Relaxed structures from a DFT study of the aqueous equilibrium [As(OH)2(H2O)]⁺ ⇌ [As(OH)3] + H⁺

They can include metastable forms and fragments. Learned potentials proposed many of the starting structures.

A dissolved species (1 As, 6 H and 4 O atoms, charge +1, singlet), relaxed in B3LYP-D4 in a continuum of water:
11
pbc="F F F"
As 0.219 -0.468 -0.304
O -0.887 0.892 0.035
O 1.644 0.965 -1.398
O 1.2 -0.238 1.153
O -1.104 -1.88 0.921
H -1.549 0.979 -0.675
H 1.527 1.879 -1.082
H 0.907 0.519 1.692
H 1.412 0.989 -2.343
H -1.553 -1.404 1.642
H -1.817 -2.231 0.359

A dissolved species (1 As, 4 H and 3 O atoms, charge +1, singlet), relaxed in B3LYP-D4 in a continuum of water:
8
pbc="F F F"
As -0.891 0.782 -0.271
O -0.504 -0.379 -1.546
O -1.399 -0.268 1.056
O 1.057 0.901 0.49
H -0.32 -1.288 -1.242
H 1.643 1.412 -0.101
H -1.056 -1.181 1.019
H 1.472 0.021 0.595

A dissolved species (1 As, 4 H and 3 O atoms, charge +1, singlet), relaxed in B3LYP-D4 in a continuum of water:
8
pbc="F F F"
As -0.474 0.367 -1.041
O 1.121 -0.326 -1.358
O -0.879 -1.074 0.423
O -0.102 1.656 0.111
H -1.821 -1.059 0.682
H 0.736 1.549 0.6
H 1.785 -0.184 -0.658
H -0.365 -0.928 1.242

A dissolved species (1 As, 6 H and 4 O atoms, charge +1, singlet), relaxed in B3LYP-D4 in a continuum of water:
11
pbc="F F F"
As 0.199 -0.457 -0.491
O -1.138 0.719 -0.517
O 1.465 1.209 -1.427
O 0.936 -0.165 1.103
O -1.129 -1.993 0.555
H -1.371 1.086 0.355
H 2.389 0.915 -1.508
H 0.589 0.612 1.577
H 1.494 1.988 -0.842
H -1.647 -1.577 1.268
H -1.788 -2.337 -0.074

A dissolved species (1 As, 4 H and 3 O atoms, charge +1, singlet), relaxed in B3LYP-D4 in a continuum of water:
8
pbc="F F F"
As -0.048 -0.247 1.075
O -0.482 1.367 0.476
O -1.491 -1.053 0.47
O 1.065 -0.75 -0.626
H 0.753 -0.286 -1.429
H -1.97 -0.552 -0.218
H 2.007 -0.513 -0.52
H 0.165 2.034 0.772

A dissolved species with 12 outer waters (1 As, 30 H and 16 O atoms, charge +1, singlet), relaxed in B3LYP-D4 in a continuum of water:
47
pbc="F F F"
As -0.855 -1.083 -0.894
O -1.904 0.322 -0.542
O 0.466 0.596 -2.447
O 0.448 -0.718 0.253
O -1.724 -2.247 0.518
H -2.518 0.507 -1.316
H 0.785 1.271 -1.804
H 0.327 0.106 0.803
H 1.254 0.047 -2.68
H -1.633 -1.864 1.468
H -2.705 -2.372 0.327
O -1.538 -1.266 2.907
H -0.601 -1.096 3.159
H -1.918 -0.372 2.752
O 3.988 1.528 -0.252
H 4.492 1.718 -1.058
H 3.1 1.933 -0.402
O 1.384 2.398 -0.522
H 1.018 2.154 0.36
H 1.211 3.345 -0.628
O 3.254 -1.802 2.497
H 3.199 -2.769 2.55
H 3.274 -1.599 1.529
O 3.109 -1.084 -0.174
H 2.137 -0.948 -0.06
H 3.484 -0.169 -0.18
O 0.37 1.451 1.868
H 0.705 0.874 2.595
H -0.596 1.541 2.028
O -3.453 0.809 -2.649
H -4.003 1.6 -2.545
H -2.761 1.053 -3.319
O -4.276 -2.547 -0.081
H -4.723 -1.685 -0.107
H -4.785 -3.069 0.559
O 1.088 -0.56 3.593
H 1.871 -1.04 3.214
H 1.277 -0.45 4.537
O -2.369 1.201 1.973
H -3.117 1.806 2.085
H -2.352 0.935 1.02
O 2.585 -1.096 -2.921
H 3.337 -0.735 -3.414
H 2.899 -1.173 -1.989
O -1.366 1.272 -4.324
H -0.636 1.084 -3.679
H -1.23 2.189 -4.604

A dissolved species with 12 outer waters (1 As, 30 H and 16 O atoms, charge +1, singlet), relaxed in B3LYP-D4 in a continuum of water:
47
pbc="F F F"
As -0.313 -1.354 0.047
O -1.46 0.019 0.006
O 0.798 -0.332 -1.966
O 0.977 -0.567 0.989
O -1.261 -2.035 1.74
H -2.147 -0.138 -0.709
H 1.29 0.477 -1.693
H 0.712 0.227 1.529
H 0.086 0.004 -2.564
H -1.433 -1.285 2.399
H -0.683 -2.724 2.208
O -1.216 0.715 -3.548
H -1.161 0.662 -4.53
H -1.271 1.675 -3.315
O -3.142 -0.386 -2.023
H -3.931 0.177 -2.027
H -2.529 0.01 -2.695
O -1.06 0.445 -6.297
H -0.176 0.644 -6.645
H -1.65 1.046 -6.78
O -1.452 3.286 -2.598
H -0.861 3.947 -2.989
H -1.092 3.125 -1.692
O 4.175 1.627 0.451
H 4.061 0.663 0.651
H 4.073 2.075 1.305
O 3.653 -1.027 0.799
H 3.955 -1.428 1.628
H 2.674 -0.942 0.893
O 0.251 -3.831 2.886
H -0.269 -4.415 3.493
H 0.926 -3.414 3.444
O -0.397 2.545 -0.137
H 0.511 2.408 -0.5
H -0.801 1.644 -0.157
O 2.074 2.028 -1.205
H 2.372 2.595 -1.932
H 2.854 1.932 -0.596
O -1.718 -0.016 3.363
H -1.034 0.649 3.111
H -1.561 -0.205 4.301
O 0.24 1.644 2.376
H 0.899 2.137 2.886
H 0.022 2.194 1.584
O -1.297 -5.464 4.443
H -1.879 -4.968 5.04
H -0.807 -6.066 5.027

A dissolved species with 12 outer waters (1 As, 28 H and 15 O atoms, charge +1, singlet), relaxed in B3LYP-D4 in a continuum of water:
44
pbc="F F F"
As -1.845 2.321 0.396
O -2.569 1.332 -0.911
O -2.37 1.332 1.797
O -0.086 1.532 0.353
H -2.622 0.375 -0.642
H 0.473 1.756 -0.512
H -2.492 0.384 1.525
H -0.007 0.488 0.48
O -4.031 -3.273 0.601
H -3.843 -3.952 -0.067
H -3.926 -3.734 1.449
O 2.225 1.878 2.066
H 1.347 1.865 1.637
H 2.2 1.13 2.683
O 0.604 -1.122 3.327
H 0.232 -0.245 3.603
H 1.531 -1.107 3.608
O 1.334 1.867 -1.692
H 1.019 1.065 -2.177
H 2.217 1.631 -1.32
O -0.555 1.289 3.912
H -1.199 1.357 3.17
H 0.102 1.978 3.73
O 3.541 1.119 -0.227
H 3.198 1.417 0.652
H 4.458 1.426 -0.283
O 0.248 -0.948 0.656
H 1.09 -1.192 0.18
H 0.431 -1.071 1.626
O 2.308 -1.828 -3.281
H 1.456 -1.336 -3.283
H 2.084 -2.727 -3.566
O -2.477 -1.018 0.407
H -1.524 -1.255 0.421
H -2.998 -1.853 0.471
O 2.606 -1.491 -0.523
H 2.541 -1.666 -1.49
H 3.038 -0.61 -0.452
O 0.076 -0.317 -2.793
H -0.669 0.191 -3.205
H -0.301 -0.708 -1.989
O -1.927 1.33 -3.594
H -2.683 0.972 -4.083
H -2.238 1.416 -2.662

A dissolved species with 12 outer waters (1 As, 28 H and 15 O atoms, charge +1, singlet), relaxed in B3LYP-D4 in a continuum of water:
44
pbc="F F F"
As -1.955 1.371 -0.979
O -1.283 0.139 -2.078
O -2.759 0.375 0.248
O -0.371 1.641 0.127
H -1.122 -0.784 -1.718
H 0.385 2.152 -0.339
H -2.267 -0.452 0.555
H 0.047 0.784 0.541
O 3.568 2.542 0.819
H 3.852 3.399 1.21
H 3.185 2.02 1.564
O -1.637 -1.861 1.106
H -1.384 -2.261 0.239
H -2.439 -2.341 1.431
O -5.256 -0.81 0.515
H -4.446 -0.271 0.368
H -5.835 -0.253 1.058
O 1.446 0.591 -2.69
H 1.627 1.411 -2.182
H 0.475 0.479 -2.601
O 1.911 -1.47 -0.999
H 1.885 -0.719 -1.652
H 2.803 -1.845 -1.035
O 0.697 -0.416 1.181
H -0.059 -1.009 1.384
H 1.203 -0.857 0.45
O 2.451 0.967 2.808
H 1.784 0.432 2.318
H 1.937 1.481 3.449
O 1.647 2.797 -0.983
H 2.393 2.759 -0.31
H 1.549 3.726 -1.24
O 4.383 5.018 1.802
H 3.759 5.393 2.445
H 5.224 4.973 2.284
O -4.053 -2.933 1.817
H -4.574 -2.192 1.42
H -4.259 -2.912 2.764
O -0.67 -2.363 -1.351
H 0.307 -2.267 -1.288
H -0.857 -3.028 -2.057
O -1.313 -4.175 -3.31
H -0.727 -4.135 -4.083
H -1.251 -5.096 -3.008
